Relaxed structures: ZnSe0.6875Te0.3125/Hg0.0625Zn0.5625Cd0.375Se0.9375Te0.0625 on MgSe(110)

Each layer is strained to the substrate's lattice, and an alloy is one quasirandom cell.

Bulk ZnSe0.6875Te0.3125, strained in its (110) plane (11 Se, 5 Te and 16 Zn atoms), relaxed in r2SCAN+rVV10:
32
Lattice="8.3919 0 0 0 11.868 0 0 0 8.0475" pbc="T T T"
Zn 4.114 0.066 1.008
Se 2.094 4.473 1.037
Se 6.295 4.467 1.037
Zn 8.39 5.872 1.013
Se 2.105 10.396 1.048
Te 6.295 10.403 1.034
Zn 4.196 5.804 1.101
Zn 0.098 11.864 1.11
Zn 2.108 8.779 2.949
Se 0.015 1.592 2.991
Se 4.179 1.586 2.996
Zn 2.088 2.984 3.016
Zn 6.302 2.964 3.007
Se 4.177 7.349 3.003
Se 0.012 7.352 3.006
Zn 6.276 8.693 3.014
Zn 8.39 0.09 4.918
Zn 4.186 5.822 4.929
Zn 4.191 0.16 5.028
Se 2.095 4.471 4.995
Se 6.293 4.464 4.998
Zn 0.009 5.884 5.02
Te 2.1 10.408 5.009
Te 6.286 10.405 4.999
Zn 2.181 3.08 7.04
Zn 6.398 8.784 7.042
Te 0.014 1.583 7.059
Se 4.177 1.592 7.061
Zn 6.207 3.053 7.05
Se 0.024 7.343 7.054
Te 4.182 7.359 7.051
Zn 2.009 8.878 7.139

Bulk Hg0.0625Zn0.5625Cd0.375Se0.9375Te0.0625, strained in its (110) plane (6 Cd, 1 Hg, 15 Se, 1 Te and 9 Zn atoms), relaxed in r2SCAN+rVV10:
32
Lattice="8.3919 0 0 0 11.868 0 0 0 8.2333" pbc="T T T"
Se 1.982 4.29 1.029
Se 6.435 10.519 1.034
Hg 4.156 0.042 1.089
Zn 0.046 0.054 1.078
Te 6.363 4.438 1.115
Zn 0.119 5.923 1.059
Cd 4.036 5.948 1.063
Se 1.958 10.387 1.144
Se 0.019 1.479 3.106
Zn 2.04 2.932 3.112
Se 0.145 7.338 3.116
Se 4.075 7.59 3.116
Zn 2.034 8.938 3.123
Cd 6.375 8.91 3.123
Se 4.183 1.637 3.228
Zn 6.354 2.866 3.18
Se 6.42 4.454 5.039
Se 2.08 10.508 5.016
Zn 0.043 0.037 5.111
Zn 4.139 0.043 5.107
Se 1.984 4.329 5.15
Cd 4.162 5.841 5.099
Zn 0.054 5.858 5.115
Se 6.297 10.637 5.141
Se 4.043 1.495 7.084
Cd 6.335 2.816 7.102
Se 0.136 1.345 7.203
Zn 2.025 2.918 7.183
Se 0.038 7.222 7.18
Se 4.198 7.469 7.169
Cd 6.389 8.927 7.167
Cd 2.039 8.962 7.153

A superlattice of the two layers (12 Cd, 2 Hg, 52 Se, 12 Te and 50 Zn atoms), relaxed in r2SCAN:
128
Lattice="8.3919 0 0 0 11.868 0 0 0 32.5618" pbc="T T T"
Zn 0.11 0.063 1.035
Se 2.091 4.434 0.954
Zn 4.174 5.837 1.014
Zn 0.01 5.856 0.994
Te 6.295 10.491 1.038
Zn 4.087 0.084 1.075
Se 6.291 4.522 1.099
Se 2.099 10.462 1.094
Se 0.014 1.642 2.935
Se 4.17 7.374 2.939
Zn 2.105 8.807 2.943
Se 4.183 1.636 3.017
Zn 2.093 3.028 2.994
Zn 6.299 3.01 3.038
Se 0.021 7.376 2.963
Zn 6.281 8.722 2.969
Zn 8.389 0.123 4.861
Zn 4.19 5.876 4.894
Zn 4.199 0.182 5.022
Se 2.099 4.518 4.97
Se 6.297 4.52 5.006
Zn 0.013 5.933 4.997
Te 2.101 10.444 4.994
Te 6.293 10.424 4.976
Te 0.014 1.615 7.015
Se 4.185 1.632 7.039
Zn 2.181 3.113 7.014
Zn 6.213 3.095 7.038
Se 0.034 7.386 7.039
Te 4.187 7.409 7.02
Zn 6.411 8.827 7.041
Zn 2.012 8.925 7.123
Zn 4.125 0.112 9.028
Zn 0.004 5.916 9.049
Zn 0.108 0.045 9.124
Se 2.097 4.512 9.061
Se 6.301 4.517 9.053
Zn 4.197 5.846 9.109
Se 2.115 10.443 9.077
Te 6.305 10.444 9.085
Se 0.023 1.642 11.015
Se 4.184 1.636 11
Zn 6.309 3.01 11.008
Se 0.018 7.398 11.042
Se 4.18 7.381 11.021
Zn 2.119 8.817 10.974
Zn 2.095 3.041 11.056
Zn 6.277 8.733 11.073
Zn 0.001 0.11 12.918
Zn 4.19 0.179 13.002
Se 6.304 4.527 12.98
Zn 4.191 5.886 12.979
Te 2.097 10.443 13.028
Se 2.092 4.529 13.052
Zn 0.01 5.943 13.062
Te 6.293 10.436 13.07
Zn 6.227 3.038 14.945
Se 4.168 1.678 14.96
Te 4.188 7.509 15.041
Te 0.006 1.544 15.093
Zn 2.132 3.092 15.067
Se 0.024 7.373 15.131
Zn 1.964 8.922 15.164
Zn 6.438 8.887 15.184
Hg 4.167 0.009 17.083
Se 6.415 10.402 17.101
Se 1.979 4.333 17.209
Te 6.372 4.402 17.166
Zn 0.103 5.948 17.181
Se 1.957 10.327 17.183
Zn 0.004 11.849 17.217
Cd 4.064 5.919 17.302
Se 0.004 1.418 19.233
Zn 6.342 2.819 19.238
Zn 2.026 2.875 19.22
Zn 2.028 8.933 19.219
Se 4.171 1.574 19.278
Se 0.136 7.326 19.251
Se 4.064 7.58 19.32
Cd 6.363 8.882 19.254
Se 6.415 4.402 21.114
Se 2.073 10.484 21.125
Zn 0.032 0.005 21.248
Zn 4.135 0.023 21.196
Zn 0.052 5.809 21.223
Se 1.977 4.271 21.263
Cd 4.156 5.781 21.258
Se 6.289 10.611 21.257
Se 4.049 1.457 23.193
Cd 6.334 2.795 23.211
Se 0.132 1.316 23.331
Zn 2.031 2.874 23.304
Se 0.037 7.175 23.286
Se 4.195 7.419 23.318
Cd 2.041 8.92 23.255
Cd 6.384 8.877 23.261
Zn 0.047 0.01 25.429
Hg 4.162 0.003 25.445
Se 1.989 4.25 25.376
Zn 0.121 5.876 25.402
Se 6.437 10.478 25.353
Te 6.367 4.389 25.488
Cd 4.043 5.909 25.453
Se 1.963 10.346 25.489
Zn 2.043 2.875 27.444
Se 0.152 7.302 27.448
Cd 6.381 8.871 27.433
Se 0.021 1.426 27.455
Se 4.076 7.56 27.5
Zn 2.038 8.921 27.485
Se 4.184 1.586 27.6
Zn 6.357 2.817 27.562
Se 6.421 4.39 29.433
Zn 0.057 5.801 29.431
Cd 4.162 5.775 29.447
Se 2.087 10.471 29.399
Se 6.294 10.6 29.448
Zn 0.042 0.007 29.477
Zn 4.146 0.023 29.509
Se 1.988 4.272 29.466
Cd 6.319 8.803 31.393
Se 0.131 1.393 31.524
Zn 2.074 2.914 31.535
Se 0.026 7.188 31.468
Cd 2.081 8.883 31.517
Se 4.059 1.427 31.557
Cd 6.308 2.861 31.596
Se 4.179 7.277 31.605
